Relaxed point defects in Ca4Bi2O9 (P-3c1)

Each is one defect in a periodic cell, named by the atoms that it adds and removes. Nearby atoms may have rearranged, and its site needn't be the most stable one. Unless it was free, the lattice is the bulk crystal's, which may come from another functional.

One O vacancy (Bi12Ca24O53, charge +2), loosely relaxed in r2SCAN:
89
Lattice="8.6295 4.9822 0 0 9.9644 0 0 0 15.1212" pbc="T T T"
Ca 0.019 3.343 0.334
Ca 2.906 8.302 0.308
Ca 5.685 13.241 0.28
O 3.606 3.262 1.309
O 1.014 5.2 1.325
O 3.856 10.16 1.35
O 1.122 1.447 1.4
O 6.612 5.14 1.355
O 4.013 6.54 1.357
O 0.831 8.244 1.392
O 6.554 8.227 1.357
O 6.856 11.519 1.351
Bi 8.495 4.944 2.044
Bi 2.892 5.012 2.187
Bi 5.753 9.961 2.184
Ca 2.93 1.743 2.85
Ca 0.018 6.595 2.923
Ca 5.769 6.674 2.955
O 8.102 6.263 3.745
O 2.115 3.642 3.767
O 4.447 4.98 3.778
O 2.116 6.315 3.792
O 4.958 8.628 3.78
O 7.283 9.961 3.778
O 4.958 11.292 3.776
O 8.094 13.656 3.811
Ca 0.018 3.362 4.635
Ca 5.766 13.248 4.603
Ca 2.93 8.215 4.704
Bi 2.894 4.947 5.37
Bi 5.755 9.96 5.371
Bi 8.497 5.01 5.512
O 0.82 1.713 6.173
O 4.014 3.417 6.199
O 1.014 4.762 6.229
O 6.611 4.825 6.196
O 6.858 8.402 6.205
O 1.122 8.505 6.156
O 3.855 9.768 6.2
O 6.549 11.695 6.204
O 3.604 6.699 6.251
Ca 0.019 6.622 7.222
Ca 2.904 11.628 7.245
Ca 5.688 6.688 7.277
Ca 5.734 3.311 7.925
Ca 8.625 8.311 7.927
Ca 2.863 8.323 7.965
O 7.518 6.485 8.83
O 7.89 13.257 8.807
O 2.115 3.268 8.861
O 4.735 5.177 8.876
O 1.763 6.509 8.866
O 4.974 8.262 8.882
O 1.85 10.181 8.859
O 7.612 10.168 8.854
O 4.643 11.479 8.869
Bi 2.865 4.984 9.758
Bi 8.623 4.99 9.762
Bi 5.754 9.972 9.765
Ca 2.869 1.665 10.472
Ca 5.744 6.642 10.474
Ca 8.627 11.627 10.452
O 0.763 1.345 11.344
O 3.641 3.642 11.34
O 1.314 4.983 11.339
O 7.071 4.982 11.34
O 3.642 6.327 11.335
O 0.762 8.621 11.332
O 6.532 8.62 11.337
O 4.203 9.966 11.339
O 6.533 11.312 11.339
Ca 5.743 3.324 12.203
Ca 2.869 8.302 12.203
Ca 8.627 8.304 12.224
Bi 2.866 4.984 12.917
Bi 5.756 9.961 12.911
Bi 8.624 14.942 12.915
O 1.765 3.462 13.813
O 4.736 4.788 13.803
O 2.112 6.701 13.811
O 4.647 8.454 13.809
O 1.852 9.749 13.819
O 7.613 9.762 13.825
O 4.971 11.671 13.791
O 7.889 6.676 13.866
O 7.521 13.449 13.852
Ca 2.864 11.603 14.711
Ca 5.736 6.649 14.75
Ca 8.628 11.614 14.752

One Ca vacancy (Bi12Ca23O54, charge -2), relaxed in r2SCAN:
89
Lattice="8.6295 4.9822 0 0 9.9644 0 0 0 15.1212" pbc="T T T"
Ca 5.755 3.325 0.299
Ca 2.876 8.309 0.346
O 3.687 3.26 1.35
O 6.735 5.145 1.349
O 4 6.511 1.337
O 0.765 8.223 1.344
O 3.865 10.173 1.341
O 6.839 11.523 1.348
O 1.174 1.412 1.371
O 1.06 5.282 1.377
O 6.401 8.243 1.376
Bi 2.883 4.98 2.191
Bi 5.749 9.969 2.194
Bi 8.625 14.94 2.192
Ca 0.016 6.635 2.919
Ca 5.75 6.659 2.918
Ca 2.863 11.613 2.918
O 2.123 3.634 3.81
O 4.431 4.995 3.805
O 2.108 6.327 3.845
O 7.842 6.309 3.808
O 4.971 8.621 3.846
O 1.55 9.958 3.844
O 7.295 9.985 3.81
O 4.964 11.304 3.808
O 7.862 13.593 3.807
Ca 0.001 3.322 4.608
Ca 5.752 3.321 4.643
Ca 2.875 8.302 4.683
Bi 2.876 4.983 5.374
Bi 0.004 9.964 5.373
Bi 5.751 9.959 5.373
O 0.761 1.728 6.25
O 0.998 4.78 6.247
O 6.873 8.439 6.249
O 3.993 3.46 6.253
O 6.755 4.78 6.25
O 3.639 6.695 6.282
O 1.104 8.443 6.279
O 3.884 9.768 6.278
O 6.508 11.688 6.257
Ca 2.876 1.664 7.212
Ca 5.759 6.647 7.213
Ca 8.626 11.624 7.213
Ca 0.002 3.322 7.897
Ca 5.751 3.324 7.915
Ca 2.874 8.302 7.916
O 2.124 3.269 8.844
O 7.522 6.499 8.846
O 7.618 10.168 8.848
O 4.751 5.202 8.857
O 1.753 6.513 8.868
O 4.992 8.233 8.865
O 1.887 10.171 8.87
O 4.627 11.482 8.854
O 7.883 13.219 8.852
Bi 2.876 4.992 9.733
Bi 0.007 9.965 9.732
Bi 5.747 9.964 9.733
Ca 2.858 1.699 10.485
Ca 5.797 6.645 10.486
Ca 8.608 11.592 10.485
O 0.747 1.337 11.308
O 3.721 3.684 11.264
O 7.082 4.9 11.262
O 1.35 4.964 11.31
O 3.665 6.367 11.294
O 0.803 8.595 11.293
O 6.537 8.655 11.308
O 4.165 9.957 11.295
O 6.457 11.351 11.262
Ca 5.753 3.325 12.219
Ca 2.877 8.307 12.218
Ca 0.001 3.323 12.431
Bi 2.949 5.026 12.893
Bi 0.002 9.886 12.892
Bi 5.684 10.01 12.892
O 1.91 3.488 13.698
O 7.805 6.572 13.684
O 7.539 9.883 13.689
O 4.832 4.875 13.766
O 2.113 6.711 13.776
O 4.642 8.447 13.778
O 1.877 9.764 13.777
O 4.867 11.716 13.76
O 7.561 13.313 13.765
Ca 2.711 1.733 14.835
Ca 0.023 6.461 14.839
Ca 5.897 6.751 14.84

One Ca vacancy (Bi12Ca23O54, charge -1, atomic moments summing to 0.8 μB), loosely relaxed in r2SCAN:
89
Lattice="8.6295 4.9822 0 0 9.9644 0 0 0 15.1212" pbc="T T T"
Ca 2.88 8.323 0.323
Ca 5.754 13.283 0.285
O 1.175 1.372 1.349
O 4.009 6.531 1.345
O 0.773 8.198 1.342
O 3.859 10.186 1.336
O 6.852 11.518 1.349
O 3.681 3.26 1.354
O 6.729 5.143 1.354
O 1.1 5.323 1.352
O 6.352 8.243 1.355
Bi 2.938 4.976 2.224
Bi 5.728 10.003 2.203
Bi 8.609 14.914 2.204
Ca 0 6.636 2.948
Ca 5.77 6.653 2.947
Ca 2.858 11.61 2.93
O 2.116 3.645 3.792
O 4.446 4.998 3.821
O 2.116 6.317 3.821
O 7.86 6.309 3.797
O 4.97 8.632 3.82
O 1.54 9.944 3.826
O 7.289 9.961 3.785
O 4.962 11.311 3.812
O 7.855 13.591 3.808
Ca 0.002 3.317 4.629
Ca 2.876 8.3 4.677
Ca 5.753 13.283 4.663
Bi 2.874 4.984 5.392
Bi 0.009 9.962 5.388
Bi 5.748 9.956 5.383
O 0.77 1.729 6.243
O 3.987 3.457 6.25
O 0.989 4.785 6.235
O 6.757 4.783 6.247
O 6.87 8.43 6.237
O 6.515 11.682 6.248
O 3.641 6.701 6.27
O 1.108 8.433 6.266
O 3.878 9.764 6.264
Ca 5.757 6.644 7.225
Ca 2.88 11.625 7.226
Ca 8.625 11.626 7.227
Ca 0.001 3.322 7.909
Ca 5.751 3.323 7.928
Ca 2.875 8.301 7.924
O 2.125 3.272 8.843
O 7.523 6.5 8.846
O 7.616 10.167 8.848
O 4.748 5.2 8.856
O 1.755 6.51 8.865
O 4.994 8.236 8.863
O 1.883 10.171 8.869
O 4.63 11.48 8.854
O 7.881 13.223 8.853
Bi 2.876 4.993 9.737
Bi 0.007 9.966 9.733
Bi 5.747 9.964 9.737
Ca 2.858 1.699 10.484
Ca 5.793 6.647 10.484
Ca 8.609 11.594 10.483
O 0.749 1.339 11.316
O 3.713 3.682 11.272
O 7.084 4.911 11.273
O 1.347 4.967 11.317
O 3.666 6.365 11.299
O 0.798 8.597 11.297
O 6.535 8.653 11.316
O 4.166 9.959 11.299
O 6.463 11.346 11.271
Ca 5.752 3.326 12.212
Ca 2.877 8.307 12.208
Ca 0.002 3.328 12.425
Bi 2.944 5.029 12.89
Bi 0.007 9.89 12.889
Bi 5.683 10.005 12.89
O 1.901 3.5 13.715
O 7.816 6.577 13.7
O 7.532 9.87 13.711
O 4.821 4.865 13.775
O 2.115 6.713 13.785
O 4.64 8.445 13.782
O 1.877 9.764 13.779
O 4.877 11.713 13.766
O 7.554 13.33 13.771
Ca 2.727 1.733 14.806
Ca 0.004 6.496 14.792
Ca 5.883 6.725 14.803

One Bi vacancy (Bi11Ca24O54, charge -5), loosely relaxed in r2SCAN:
89
Lattice="8.6295 4.9822 0 0 9.9644 0 0 0 15.1212" pbc="T T T"
Ca 8.605 8.109 0.401
Ca 2.722 8.412 0.401
Ca 5.932 13.369 0.397
O 1.359 1.739 1.136
O 6.462 5.294 1.135
O 0.823 7.924 1.14
O 3.819 3.335 1.338
O 0.986 4.993 1.33
O 3.833 6.602 1.321
O 6.482 8.266 1.312
O 3.905 10.178 1.318
O 6.857 11.452 1.315
Bi 2.876 4.977 2.171
Bi 5.748 9.965 2.226
Ca 2.709 1.599 2.818
Ca 5.887 6.529 2.814
Ca 0.031 6.816 2.816
O 2.102 3.63 3.801
O 4.431 4.988 3.799
O 2.096 6.325 3.798
O 4.984 8.593 3.814
O 7.321 9.985 3.809
O 4.948 11.313 3.814
O 7.54 6.381 4.245
O 1.752 10.201 4.238
O 7.962 13.298 4.252
Ca 2.84 8.333 4.687
Ca 8.618 8.256 4.685
Ca 5.798 13.3 4.684
Bi 2.877 4.98 5.334
Bi 0 9.963 5.324
Bi 5.752 9.963 5.35
O 3.941 3.443 6.268
O 1.011 4.832 6.264
O 3.674 6.669 6.272
O 6.894 8.551 6.341
O 3.958 9.682 6.341
O 6.405 11.658 6.342
O 0.661 1.742 6.436
O 6.791 4.682 6.435
O 1.183 8.525 6.438
Ca 5.863 6.629 7.075
Ca 2.81 11.539 7.08
Ca 8.589 11.732 7.075
Ca 5.706 3.315 7.894
Ca 0.017 3.365 7.892
Ca 2.908 8.265 7.896
O 2.132 3.243 8.843
O 4.759 5.206 8.847
O 1.741 6.502 8.843
O 7.525 6.555 8.917
O 5.021 8.218 8.874
O 1.914 10.135 8.923
O 7.638 10.201 8.875
O 4.606 11.48 8.874
O 7.826 13.208 8.917
Bi 0.001 0.003 9.721
Bi 2.877 4.985 9.681
Bi 5.755 9.968 9.706
Ca 2.872 1.662 10.447
Ca 5.759 6.639 10.446
Ca 0.005 6.652 10.444
O 0.766 1.35 11.3
O 3.69 3.658 11.251
O 1.323 4.943 11.253
O 7.083 4.971 11.302
O 3.621 6.353 11.251
O 0.785 8.631 11.301
O 6.533 8.628 11.288
O 4.208 9.961 11.288
O 6.528 11.31 11.288
Ca 2.873 8.324 12.195
Ca 8.619 8.292 12.198
Ca 5.772 13.282 12.194
Bi 0.003 0.001 12.943
Bi 2.88 4.984 12.857
Bi 5.758 9.965 12.899
O 1.784 3.454 13.698
O 4.753 4.796 13.699
O 2.1 6.698 13.697
O 7.77 6.707 13.682
O 4.61 8.472 13.738
O 7.622 9.716 13.746
O 1.927 9.844 13.686
O 5.027 11.701 13.735
O 7.565 13.342 13.683
Ca 2.942 1.759 14.828
Ca 0.055 6.54 14.823
Ca 5.633 6.647 14.822

One Bi vacancy (Bi11Ca24O54, charge -4, atomic moments summing to 0.8 μB), loosely relaxed in r2SCAN:
89
Lattice="8.6295 4.9822 0 0 9.9644 0 0 0 15.1212" pbc="T T T"
Ca 8.574 8.222 0.349
Ca 2.787 8.371 0.385
Ca 5.872 13.307 0.365
O 1.324 1.807 1.191
O 6.446 5.234 1.171
O 0.851 7.94 1.162
O 3.754 3.314 1.317
O 1.004 5.047 1.305
O 3.88 6.572 1.313
O 6.481 8.261 1.296
O 3.902 10.18 1.304
O 6.855 11.436 1.293
Bi 2.878 4.985 2.181
Bi 5.747 9.959 2.221
Ca 5.878 6.547 2.841
Ca 0.017 6.798 2.836
Ca 2.76 1.6 2.87
O 2.101 3.635 3.788
O 4.43 4.981 3.788
O 2.1 6.326 3.787
O 4.974 8.603 3.794
O 7.318 9.969 3.789
O 4.97 11.319 3.796
O 7.546 6.375 4.23
O 1.747 10.202 4.218
O 7.971 13.304 4.236
Ca 8.622 8.248 4.686
Ca 2.83 8.334 4.688
Ca 5.81 13.309 4.688
Bi 2.877 4.98 5.337
Bi 0.002 9.963 5.324
Bi 5.756 9.962 5.35
O 3.939 3.438 6.256
O 1.01 4.835 6.254
O 3.68 6.668 6.261
O 6.893 8.544 6.328
O 3.957 9.687 6.326
O 6.412 11.658 6.33
O 0.665 1.741 6.428
O 6.793 4.681 6.43
O 1.184 8.526 6.431
Ca 5.865 6.626 7.082
Ca 2.811 11.54 7.09
Ca 8.592 11.734 7.082
Ca 5.705 3.313 7.892
Ca 0.018 3.366 7.889
Ca 2.91 8.264 7.893
O 2.129 3.247 8.848
O 1.745 6.503 8.848
O 4.756 5.202 8.851
O 7.53 6.555 8.924
O 5.021 8.221 8.875
O 1.913 10.13 8.93
O 7.636 10.197 8.881
O 4.61 11.479 8.878
O 7.822 13.21 8.925
Bi 0 0.002 9.723
Bi 2.876 4.985 9.688
Bi 5.754 9.967 9.711
Ca 2.874 1.663 10.445
Ca 0.006 6.648 10.444
Ca 5.753 6.64 10.442
O 0.775 1.344 11.316
O 3.683 3.656 11.264
O 1.324 4.948 11.267
O 7.082 4.984 11.316
O 3.623 6.348 11.267
O 0.777 8.627 11.318
O 6.528 8.623 11.3
O 4.206 9.963 11.3
O 6.529 11.307 11.299
Ca 2.871 8.323 12.197
Ca 8.619 8.291 12.184
Ca 5.77 13.283 12.183
Bi 0 0.002 12.93
Bi 2.878 4.982 12.859
Bi 5.755 9.964 12.892
O 1.778 3.453 13.706
O 4.747 4.784 13.709
O 2.109 6.696 13.709
O 7.795 6.705 13.722
O 4.621 8.466 13.746
O 7.625 9.736 13.739
O 1.906 9.832 13.729
O 5.017 11.697 13.738
O 7.552 13.366 13.712
Ca 2.928 1.731 14.795
Ca 0.047 6.579 14.794
Ca 5.656 6.631 14.805

One interstitial O atom (Bi12Ca24O55, charge -2), loosely relaxed in r2SCAN:
91
Lattice="8.6295 4.9822 0 0 9.9644 0 0 0 15.1212" pbc="T T T"
Ca 2.89 8.302 0.329
Ca 8.62 8.396 0.321
Ca 5.776 13.111 0.591
O 7.139 11.171 0.967
O 3.497 3.361 1.154
O 3.862 10.122 1.233
O 1.084 1.582 1.294
O 1.04 5.241 1.28
O 6.74 5.172 1.33
O 4.005 6.543 1.313
O 6.527 8.243 1.319
O 0.758 8.297 1.272
Bi 5.787 10.054 2.085
Bi 0.005 0.051 2.182
Bi 2.877 5.023 2.181
O 5.363 12.026 2.638
Ca 8.577 11.668 2.812
Ca 5.725 6.709 2.925
Ca 3.037 11.659 2.911
O 4.92 8.772 3.718
O 1.53 10 3.747
O 2.085 3.668 3.756
O 4.41 5.008 3.765
O 2.07 6.381 3.761
O 7.83 6.375 3.757
O 7.202 10.096 3.802
O 7.834 13.638 3.769
Ca 8.584 8.364 4.597
Ca 5.646 13.161 4.604
Ca 2.867 8.373 4.706
O 4.163 11.327 4.874
Bi 2.843 5.002 5.342
Bi 8.579 5.001 5.333
Bi 5.659 9.982 5.438
O 0.778 1.728 6.189
O 0.96 4.788 6.205
O 6.71 4.838 6.213
O 3.57 6.704 6.239
O 6.86 8.438 6.202
O 1.066 8.478 6.248
O 6.563 11.681 6.287
O 3.969 3.627 6.366
O 4.019 9.365 6.554
Ca 3.014 11.518 6.935
Ca 5.682 6.704 7.196
Ca 8.627 11.615 7.187
Ca 0.036 3.279 7.835
Ca 5.76 3.349 7.858
Ca 2.821 8.238 7.991
O 4.667 11.471 8.822
O 2.11 3.243 8.855
O 4.771 5.189 8.896
O 1.736 6.437 8.879
O 7.524 6.5 8.87
O 1.865 10.147 8.851
O 7.637 10.105 8.877
O 7.868 13.207 8.867
O 4.96 8.179 8.981
Bi 2.892 4.943 9.734
Bi 0.003 9.95 9.729
Bi 5.75 9.943 9.727
Ca 2.894 11.61 10.371
Ca 5.774 6.615 10.49
Ca 8.622 11.594 10.452
O 0.801 1.313 11.309
O 3.675 3.604 11.318
O 7.1 4.944 11.327
O 1.351 4.971 11.325
O 3.659 6.301 11.315
O 0.795 8.594 11.316
O 6.534 8.617 11.318
O 4.211 9.979 11.328
O 6.519 11.312 11.313
Ca 0.019 3.296 12.148
Ca 2.914 8.297 12.183
Ca 5.763 13.267 12.271
Bi 2.91 4.952 12.904
Bi 0.021 9.955 12.907
Bi 5.783 9.957 12.911
O 1.754 3.451 13.744
O 7.705 9.763 13.661
O 4.772 4.78 13.783
O 2.192 6.7 13.758
O 7.87 6.698 13.762
O 4.694 8.408 13.765
O 1.899 9.758 13.766
O 4.996 11.657 13.816
O 7.547 13.427 13.788
Ca 0.088 6.657 14.649
Ca 2.852 1.669 14.779
Ca 5.776 6.588 14.804

One interstitial Ca atom (Bi12Ca25O54, charge +1, atomic moments summing to 0.8 μB), loosely relaxed in r2SCAN:
91
Lattice="8.6295 4.9822 0 0 9.9644 0 0 0 15.1212" pbc="T T T"
Ca 2.882 1.663 0.213
Ca 5.772 3.342 0.39
Ca 2.889 8.283 0.39
Ca 8.6 8.302 0.391
O 1.035 5.157 1.34
O 6.773 5.187 1.347
O 3.983 6.481 1.345
O 6.501 8.248 1.349
O 0.764 8.275 1.341
O 6.828 11.458 1.337
O 1.069 1.591 1.519
O 3.732 3.256 1.527
O 3.836 10.088 1.524
Bi 2.882 4.994 2.282
Bi 8.613 4.974 2.279
Bi 5.763 9.945 2.282
Ca -0.001 6.638 2.941
Ca 5.753 6.637 2.94
Ca 2.876 11.62 3.194
O 2.083 6.332 3.821
O 7.322 9.968 3.82
O 7.851 13.58 3.819
O 2.086 3.659 3.86
O 4.412 5.029 3.857
O 7.822 6.284 3.854
O 5.026 8.602 3.857
O 1.536 9.932 3.858
O 5.008 11.301 3.861
Ca 5.756 3.343 4.669
Ca 2.897 8.28 4.673
Ca 8.605 8.289 4.671
Bi 2.855 4.998 5.427
Bi 5.783 9.964 5.427
Bi 8.622 14.912 5.427
O 0.761 1.719 6.23
O 3.993 3.457 6.23
O 3.88 9.753 6.229
O 0.973 4.803 6.266
O 6.754 4.78 6.298
O 3.636 6.698 6.309
O 1.104 8.4 6.268
O 6.866 8.435 6.304
O 6.548 11.693 6.271
Ca 2.881 11.621 7.028
Ca -0.001 6.641 7.288
Ca 5.755 6.641 7.26
Ca 2.873 8.29 7.91
Ca 8.624 8.303 7.908
Ca 5.76 13.288 7.906
O 2.138 3.342 8.732
O 1.793 10.14 8.738
O 4.703 11.426 8.736
O 4.765 5.149 8.946
O 7.535 6.531 8.939
O 4.958 8.242 8.94
O 1.772 6.538 8.966
O 7.654 10.133 8.969
O 7.833 13.212 8.962
Bi 2.872 4.982 9.789
Bi 0.001 9.961 9.789
Bi 5.754 9.966 9.787
Ca 2.876 1.66 9.975
Ca -0.001 6.645 10.541
Ca 5.756 6.64 10.488
O 0.943 1.366 11.356
O 3.582 3.48 11.363
O 1.334 4.944 11.393
O 7.132 5.048 11.399
O 3.689 6.241 11.401
O 0.805 8.646 11.387
O 6.437 8.631 11.401
O 4.099 10.097 11.361
O 6.493 11.317 11.389
Ca 5.77 3.382 12.202
Ca 2.921 8.255 12.204
Ca 8.563 8.285 12.203
Ca 2.869 11.617 12.623
Bi 2.859 4.989 13.01
Bi 0.002 9.937 13.02
Bi 5.772 9.979 13.009
O 4.766 4.768 13.839
O 2.081 6.747 13.83
O 7.862 6.728 13.835
O 4.632 8.437 13.837
O 7.684 9.769 13.829
O 4.816 11.704 13.845
O 7.49 13.358 13.833
O 1.837 3.306 13.851
O 1.986 9.895 13.85
Ca 0.002 6.637 14.84
Ca 5.752 6.638 14.814

One interstitial Bi atom (Bi13Ca24O54, charge +5), loosely relaxed in r2SCAN:
91
Lattice="8.6295 4.9822 0 0 9.9644 0 0 0 15.1212" pbc="T T T"
Bi 2.875 11.62 0.25
Ca 5.839 3.394 0.417
Ca 2.9 8.187 0.416
Ca 8.519 8.339 0.415
O 1.028 5.162 1.288
O 6.843 5.252 1.293
O 4.006 6.38 1.289
O 0.761 8.269 1.286
O 6.405 8.274 1.294
O 6.831 11.458 1.282
O 1.174 1.645 1.465
O 3.717 3.124 1.479
O 3.731 10.155 1.473
Bi 2.834 4.998 2.278
Bi 0 9.915 2.275
Bi 5.79 9.979 2.281
Ca 5.752 6.634 2.937
Ca 0 6.638 2.95
Ca 2.877 11.621 3.398
O 2.043 3.68 3.802
O 4.398 4.955 3.767
O 2.097 6.335 3.794
O 7.886 6.307 3.768
O 4.975 8.646 3.771
O 1.539 9.887 3.796
O 7.318 9.959 3.796
O 5.046 11.326 3.801
O 7.844 13.587 3.793
Ca 5.776 3.346 4.681
Ca 2.891 8.264 4.683
Ca 8.59 8.304 4.681
Bi 2.848 4.992 5.418
Bi 0.002 9.928 5.417
Bi 5.781 9.975 5.418
O 0.795 1.716 6.184
O 3.971 3.428 6.183
O 3.866 9.788 6.182
O 0.979 4.809 6.269
O 6.764 4.796 6.278
O 3.647 6.682 6.287
O 1.098 8.406 6.272
O 6.846 8.437 6.285
O 6.549 11.686 6.275
Ca 2.878 11.622 7.045
Ca 5.755 6.643 7.234
Ca 0.002 6.643 7.304
Ca 2.875 8.283 7.887
Ca 8.616 8.314 7.886
Ca 5.768 13.292 7.885
O 2.117 3.36 8.773
O 1.792 10.114 8.779
O 4.729 11.437 8.777
O 4.757 5.132 8.947
O 7.556 6.533 8.939
O 4.952 8.261 8.936
O 1.769 6.562 9.054
O 7.673 10.13 9.059
O 7.82 13.202 9.054
Bi 2.881 4.991 9.783
Bi 8.624 4.986 9.779
Bi 5.755 9.957 9.785
Ca 2.879 1.662 9.952
Ca 5.753 6.641 10.434
Ca 0 6.644 10.615
O 0.936 1.364 11.39
O 3.589 3.491 11.394
O 7.146 5.104 11.413
O 3.724 6.213 11.413
O 6.388 8.614 11.413
O 4.104 10.094 11.396
O 1.354 4.923 11.509
O 0.81 8.677 11.51
O 6.466 11.311 11.509
Ca 5.8 3.436 12.139
Ca 2.953 8.209 12.147
Ca 8.504 8.285 12.136
Ca 2.872 1.664 12.532
Bi 2.917 4.984 12.99
Bi 8.611 5.014 12.993
Bi 5.733 9.931 12.99
O 4.773 4.732 13.832
O 2.125 6.703 13.827
O 7.895 6.746 13.83
O 4.595 8.447 13.838
O 7.621 9.751 13.823
O 7.513 13.439 13.83
O 1.981 3.207 14.012
O 1.994 10.074 14.005
O 4.657 11.627 14.009
Ca 0 6.639 14.799
Ca 5.754 6.636 14.79

One interstitial Bi atom (Bi13Ca24O54, charge +3), loosely relaxed in r2SCAN:
91
Lattice="8.6295 4.9822 0 0 9.9644 0 0 0 15.1212" pbc="T T T"
Ca 5.826 3.367 0.378
Ca 2.882 8.22 0.378
Ca 8.559 8.335 0.377
Bi 2.884 11.621 0.359
O 1.045 5.16 1.314
O 6.808 5.219 1.317
O 3.993 6.433 1.318
O 0.756 8.282 1.313
O 6.462 8.26 1.323
O 6.827 11.45 1.309
O 1.105 1.657 1.589
O 3.773 3.188 1.591
O 3.766 10.08 1.585
Bi 2.862 5.004 2.3
Bi 5.787 9.955 2.298
Bi 8.613 14.918 2.294
Ca 0.002 6.641 2.94
Ca 5.754 6.637 2.932
Ca 2.877 11.617 3.453
O 2.058 3.686 3.841
O 4.403 5.018 3.834
O 2.083 6.341 3.816
O 7.836 6.277 3.833
O 5.028 8.617 3.836
O 1.526 9.889 3.838
O 7.333 9.969 3.817
O 5.05 11.311 3.839
O 7.843 13.574 3.812
Ca 5.764 3.354 4.674
Ca 2.906 8.268 4.677
Ca 8.59 8.289 4.672
Bi 2.847 5 5.434
Bi 5.79 9.971 5.436
Bi 8.623 14.904 5.434
O 0.797 1.714 6.192
O 3.969 3.427 6.193
O 3.864 9.792 6.189
O 0.97 4.799 6.267
O 6.754 4.786 6.298
O 3.642 6.694 6.307
O 1.109 8.4 6.273
O 6.859 8.432 6.303
O 6.545 11.698 6.275
Ca 2.878 11.622 7.079
Ca 5.755 6.641 7.25
Ca 8.628 11.624 7.276
Ca 2.871 8.294 7.898
Ca 8.626 8.306 7.895
Ca 5.757 13.285 7.895
O 2.134 3.343 8.757
O 1.795 10.138 8.765
O 4.703 11.429 8.761
O 4.756 5.14 8.948
O 7.548 6.529 8.941
O 4.954 8.255 8.94
O 1.778 6.542 8.966
O 7.65 10.128 8.969
O 7.828 13.22 8.963
Bi 2.868 4.99 9.776
Bi 5.759 9.967 9.774
Bi 8.627 14.939 9.773
Ca 2.876 1.663 10.009
Ca 5.754 6.641 10.466
Ca 8.626 11.627 10.526
O 0.946 1.351 11.387
O 3.568 3.485 11.392
O 1.34 4.962 11.388
O 7.127 5.062 11.398
O 3.7 6.243 11.397
O 0.785 8.646 11.386
O 6.426 8.622 11.399
O 4.109 10.111 11.392
O 6.501 11.303 11.389
Ca 5.768 3.378 12.176
Ca 2.917 8.257 12.177
Ca 8.566 8.293 12.175
Ca 2.868 1.658 12.662
Bi 2.867 5.002 12.966
Bi 5.775 9.968 12.97
Bi 8.618 14.924 12.968
O 1.815 3.391 13.837
O 4.729 4.751 13.836
O 2.098 6.727 13.809
O 7.903 6.701 13.83
O 4.627 8.481 13.839
O 1.911 9.835 13.836
O 7.653 9.765 13.808
O 4.904 11.69 13.834
O 7.505 13.401 13.811
Ca -0.001 6.638 14.807
Ca 5.753 6.64 14.787

One interstitial Bi atom (Bi13Ca24O54, charge +4, atomic moments summing to 0.9 μB), loosely relaxed in r2SCAN:
91
Lattice="8.6295 4.9822 0 0 9.9644 0 0 0 15.1212" pbc="T T T"
Bi 2.877 11.624 0.298
Ca 5.832 3.381 0.4
Ca 2.892 8.203 0.4
Ca 8.534 8.341 0.4
O 1.035 5.163 1.303
O 6.824 5.235 1.308
O 3.999 6.411 1.308
O 0.76 8.276 1.303
O 6.433 8.268 1.31
O 6.83 11.456 1.298
O 1.135 1.65 1.536
O 3.746 3.168 1.534
O 3.753 10.118 1.534
Bi 2.848 5.004 2.289
Bi 5.791 9.969 2.291
Bi 8.618 14.904 2.29
Ca 0 6.638 2.948
Ca 5.753 6.637 2.937
Ca 2.879 11.619 3.42
O 2.05 3.683 3.819
O 4.4 4.985 3.8
O 2.089 6.338 3.807
O 7.861 6.294 3.801
O 4.996 8.634 3.801
O 1.533 9.888 3.818
O 7.327 9.96 3.807
O 5.05 11.322 3.819
O 7.843 13.578 3.806
Ca 5.771 3.351 4.68
Ca 2.897 8.266 4.682
Ca 8.592 8.296 4.679
Bi 2.847 4.995 5.425
Bi 5.786 9.973 5.424
Bi 8.629 14.906 5.424
O 0.797 1.713 6.188
O 3.97 3.426 6.185
O 3.866 9.791 6.183
O 0.975 4.802 6.269
O 6.76 4.792 6.288
O 3.647 6.686 6.295
O 1.105 8.402 6.273
O 6.851 8.433 6.292
O 6.546 11.692 6.275
Ca 2.88 11.622 7.062
Ca 5.755 6.641 7.245
Ca 0 6.641 7.289
Ca 2.873 8.287 7.893
Ca 8.622 8.309 7.893
Ca 5.763 13.287 7.893
O 2.128 3.35 8.763
O 1.791 10.126 8.77
O 4.714 11.43 8.767
O 4.755 5.138 8.947
O 7.551 6.528 8.941
O 4.956 8.257 8.938
O 1.773 6.549 9.005
O 7.66 10.131 9.008
O 7.827 13.209 9.003
Bi 2.874 4.989 9.778
Bi 5.759 9.962 9.779
Bi 8.624 14.942 9.777
Ca 2.876 1.66 9.977
Ca 5.753 6.641 10.454
Ca 8.628 11.625 10.567
O 0.939 1.356 11.389
O 3.578 3.491 11.391
O 1.348 4.944 11.445
O 7.132 5.075 11.405
O 3.707 6.234 11.406
O 6.416 8.618 11.405
O 0.795 8.66 11.443
O 4.108 10.1 11.392
O 6.484 11.307 11.443
Ca 5.78 3.401 12.169
Ca 2.93 8.239 12.172
Ca 8.542 8.288 12.168
Ca 2.874 1.661 12.588
Bi 2.889 4.997 12.981
Bi 8.613 4.985 12.98
Bi 5.757 9.948 12.978
O 4.748 4.743 13.837
O 2.109 6.72 13.82
O 7.899 6.721 13.835
O 4.614 8.466 13.841
O 7.64 9.761 13.816
O 7.508 13.418 13.822
O 1.89 3.309 13.909
O 1.946 9.945 13.909
O 4.795 11.657 13.907
Ca 0 6.641 14.806
Ca 5.753 6.638 14.79
